Relaxed structures from a DFT study of MoOBr4 adsorbed on Mo(110)

They can include metastable forms and reference structures, such as a clean host or a free molecule. Learned potentials proposed many of the starting structures, and made any amorphous part.

A slab (Br4Mo65O), relaxed in rev-vdW-DF2 with the first 32 atoms held:
70
Lattice="10.9074 0 0 -3.6358 10.2836 0 0 0 25" pbc="T T F"
Mo 0 0 6
Mo 2.727 0 6
Mo 5.454 0 6
Mo 8.181 0 6
Mo -0.909 2.571 6
Mo 1.818 2.571 6
Mo 4.545 2.571 6
Mo 7.272 2.571 6
Mo -1.818 5.142 6
Mo 0.909 5.142 6
Mo 3.636 5.142 6
Mo 6.363 5.142 6
Mo -2.727 7.713 6
Mo 0 7.713 6
Mo 2.727 7.713 6
Mo 5.454 7.713 6
Mo 0.909 1.285 8.226
Mo 3.636 1.285 8.226
Mo 6.363 1.285 8.226
Mo 9.089 1.285 8.226
Mo 0 3.856 8.226
Mo 2.727 3.856 8.226
Mo 5.454 3.856 8.226
Mo 8.181 3.856 8.226
Mo -0.909 6.427 8.226
Mo 1.818 6.427 8.226
Mo 4.545 6.427 8.226
Mo 7.272 6.427 8.226
Mo -1.818 8.998 8.226
Mo 0.909 8.998 8.226
Mo 3.636 8.998 8.226
Mo 6.363 8.998 8.226
Mo 0.01 0.015 10.445
Mo 8.205 0.023 10.447
Mo 1.823 2.563 10.429
Mo 7.275 2.567 10.43
Mo 0.889 5.114 10.441
Mo -0.013 7.723 10.419
Mo 5.467 0.001 10.499
Mo 4.545 2.562 10.482
Mo 9.994 2.576 10.479
Mo 3.617 5.131 10.465
Mo 6.363 5.135 10.468
Mo 9.085 5.141 10.463
Mo -2.724 7.726 10.47
Mo 2.72 7.71 10.464
Mo 5.462 7.71 10.479
Mo -0.888 10.278 10.491
Mo 1.697 6.455 12.542
Mo 9.065 1.221 12.578
Mo 0.932 1.307 12.607
Mo 3.524 1.435 12.639
Mo 0.082 3.767 12.592
Mo 5.562 3.817 12.565
Mo 8.155 3.893 12.637
Mo 7.289 6.411 12.632
Mo -0.972 6.479 12.632
Mo -1.774 8.986 12.594
Mo 6.411 1.229 12.661
Mo 2.764 3.928 12.69
Mo 4.608 6.369 12.738
Mo 3.647 8.965 12.652
Mo 6.345 9.002 12.664
Mo 0.956 9.004 12.782
O 3.036 5.659 13.97
Mo 2.739 7.616 14.519
Br 4.797 0.641 14.727
Br -1.195 4.707 14.701
Br 6.278 7.333 14.834
Br 2.649 8.493 16.8

A slab (Br4Mo65O), relaxed in rev-vdW-DF2 with the first 32 atoms held:
70
Lattice="10.9074 0 0 -3.6358 10.2836 0 0 0 25" pbc="T T F"
Mo 0 0 6
Mo 2.727 0 6
Mo 5.454 0 6
Mo 8.181 0 6
Mo -0.909 2.571 6
Mo 1.818 2.571 6
Mo 4.545 2.571 6
Mo 7.272 2.571 6
Mo -1.818 5.142 6
Mo 0.909 5.142 6
Mo 3.636 5.142 6
Mo 6.363 5.142 6
Mo -2.727 7.713 6
Mo 0 7.713 6
Mo 2.727 7.713 6
Mo 5.454 7.713 6
Mo 0.909 1.285 8.226
Mo 3.636 1.285 8.226
Mo 6.363 1.285 8.226
Mo 9.089 1.285 8.226
Mo 0 3.856 8.226
Mo 2.727 3.856 8.226
Mo 5.454 3.856 8.226
Mo 8.181 3.856 8.226
Mo -0.909 6.427 8.226
Mo 1.818 6.427 8.226
Mo 4.545 6.427 8.226
Mo 7.272 6.427 8.226
Mo -1.818 8.998 8.226
Mo 0.909 8.998 8.226
Mo 3.636 8.998 8.226
Mo 6.363 8.998 8.226
Mo 1.841 2.592 10.448
Mo 4.554 2.592 10.427
Mo 6.381 5.126 10.448
Mo 0.913 5.16 10.433
Mo 2.72 7.697 10.432
Mo 5.436 7.681 10.429
Mo 0.004 0.011 10.475
Mo 2.729 0.015 10.473
Mo 5.452 0.004 10.478
Mo -0.888 2.569 10.479
Mo 7.292 2.561 10.493
Mo 3.642 5.138 10.46
Mo 9.089 5.136 10.477
Mo -0.013 7.722 10.478
Mo 8.159 7.706 10.481
Mo 4.53 10.277 10.466
Mo 0.955 1.312 12.649
Mo 6.273 1.378 12.599
Mo 2.764 3.822 12.558
Mo -0.019 3.87 12.647
Mo 5.479 3.88 12.623
Mo 8.127 3.941 12.61
Mo -0.82 6.334 12.589
Mo 1.826 6.417 12.609
Mo 4.535 6.447 12.55
Mo 0.974 8.904 12.594
Mo 6.293 8.97 12.582
Mo 3.633 1.292 12.675
Mo 7.333 6.45 12.708
Mo 3.653 8.978 12.66
Mo 9.119 1.235 12.804
Mo -1.794 8.994 12.754
O 7.604 8.094 13.988
Mo 7.32 10.121 14.496
Br 7.36 0.387 14.743
Br -0.12 9.847 14.772
Br -0.404 2.444 14.888
Br 7.219 9.735 16.957

A slab (Br4Mo65O), relaxed in rev-vdW-DF2 with the first 32 atoms held:
70
Lattice="10.9074 0 0 -3.6358 10.2836 0 0 0 25" pbc="T T F"
Mo 0 0 6
Mo 2.727 0 6
Mo 5.454 0 6
Mo 8.181 0 6
Mo -0.909 2.571 6
Mo 1.818 2.571 6
Mo 4.545 2.571 6
Mo 7.272 2.571 6
Mo -1.818 5.142 6
Mo 0.909 5.142 6
Mo 3.636 5.142 6
Mo 6.363 5.142 6
Mo -2.727 7.713 6
Mo 0 7.713 6
Mo 2.727 7.713 6
Mo 5.454 7.713 6
Mo 0.909 1.285 8.226
Mo 3.636 1.285 8.226
Mo 6.363 1.285 8.226
Mo 9.089 1.285 8.226
Mo 0 3.856 8.226
Mo 2.727 3.856 8.226
Mo 5.454 3.856 8.226
Mo 8.181 3.856 8.226
Mo -0.909 6.427 8.226
Mo 1.818 6.427 8.226
Mo 4.545 6.427 8.226
Mo 7.272 6.427 8.226
Mo -1.818 8.998 8.226
Mo 0.909 8.998 8.226
Mo 3.636 8.998 8.226
Mo 6.363 8.998 8.226
Mo -0.913 2.618 10.435
Mo 1.818 2.579 10.448
Mo 4.536 2.573 10.447
Mo 0.93 5.156 10.45
Mo 1.803 10.245 10.446
Mo 7.285 2.586 10.479
Mo -1.81 5.147 10.478
Mo 3.644 5.145 10.451
Mo 6.383 5.123 10.499
Mo -0.025 7.692 10.454
Mo 2.707 7.716 10.466
Mo 5.435 7.727 10.486
Mo 8.173 7.706 10.455
Mo -0.911 10.277 10.454
Mo 4.526 10.273 10.482
Mo 7.273 10.269 10.455
Mo 0.957 1.255 12.591
Mo 3.557 1.329 12.593
Mo 6.264 1.314 12.578
Mo 9.18 1.259 12.588
Mo 0.016 3.808 12.601
Mo 2.733 3.868 12.614
Mo -0.93 6.441 12.571
Mo 1.841 6.445 12.585
Mo 4.513 6.472 12.599
Mo 7.253 6.458 12.602
Mo -1.836 9.012 12.617
Mo 0.904 9.021 12.604
Mo 5.362 3.904 12.654
Mo 6.449 8.968 12.669
Mo 8.161 3.774 12.849
Mo 3.672 8.991 12.775
O 5.127 9.972 13.947
Mo 7.761 1.598 14.631
Br 2.139 9.877 14.841
Br -1.107 3.393 14.977
Br 6.489 3.909 15.04
Br 8.133 1.025 17.065

A slab (Br4Mo65O), relaxed in rev-vdW-DF2 with the first 32 atoms held:
70
Lattice="10.9074 0 0 -3.6358 10.2836 0 0 0 25" pbc="T T F"
Mo 0 0 6
Mo 2.727 0 6
Mo 5.454 0 6
Mo 8.181 0 6
Mo -0.909 2.571 6
Mo 1.818 2.571 6
Mo 4.545 2.571 6
Mo 7.272 2.571 6
Mo -1.818 5.142 6
Mo 0.909 5.142 6
Mo 3.636 5.142 6
Mo 6.363 5.142 6
Mo -2.727 7.713 6
Mo 0 7.713 6
Mo 2.727 7.713 6
Mo 5.454 7.713 6
Mo 0.909 1.285 8.226
Mo 3.636 1.285 8.226
Mo 6.363 1.285 8.226
Mo 9.089 1.285 8.226
Mo 0 3.856 8.226
Mo 2.727 3.856 8.226
Mo 5.454 3.856 8.226
Mo 8.181 3.856 8.226
Mo -0.909 6.427 8.226
Mo 1.818 6.427 8.226
Mo 4.545 6.427 8.226
Mo 7.272 6.427 8.226
Mo -1.818 8.998 8.226
Mo 0.909 8.998 8.226
Mo 3.636 8.998 8.226
Mo 6.363 8.998 8.226
Mo 8.174 -0.001 10.438
Mo 10.906 0 10.447
Mo 1.838 2.601 10.446
Mo 4.547 2.582 10.439
Mo 0.917 5.141 10.419
Mo 6.342 5.137 10.422
Mo 2.72 0.005 10.486
Mo 5.448 0.012 10.471
Mo -0.905 2.582 10.477
Mo 7.277 2.567 10.478
Mo 9.09 5.134 10.476
Mo 3.626 5.151 10.479
Mo -0.01 7.715 10.487
Mo 2.722 7.713 10.47
Mo 5.433 7.678 10.459
Mo 8.159 7.703 10.468
Mo 0.929 1.321 12.586
Mo 6.359 1.281 12.595
Mo 2.706 3.825 12.567
Mo 5.458 3.882 12.601
Mo 8.054 3.93 12.604
Mo -0.805 6.384 12.595
Mo 4.656 6.375 12.62
Mo 1.795 6.467 12.645
Mo 0.943 8.977 12.625
Mo 6.297 9.038 12.588
Mo 3.539 9.056 12.648
Mo 3.607 1.288 12.661
Mo 9.081 1.306 12.741
Mo 0.011 3.85 12.655
Mo 7.312 6.453 12.694
Mo -1.912 8.987 12.835
O -2.13 7.221 13.879
Mo 10.803 0.026 14.42
Br 9.33 3.161 14.739
Br 3.342 7.28 14.721
Br -0.169 9.894 14.796
Br 6.952 10.1 16.86
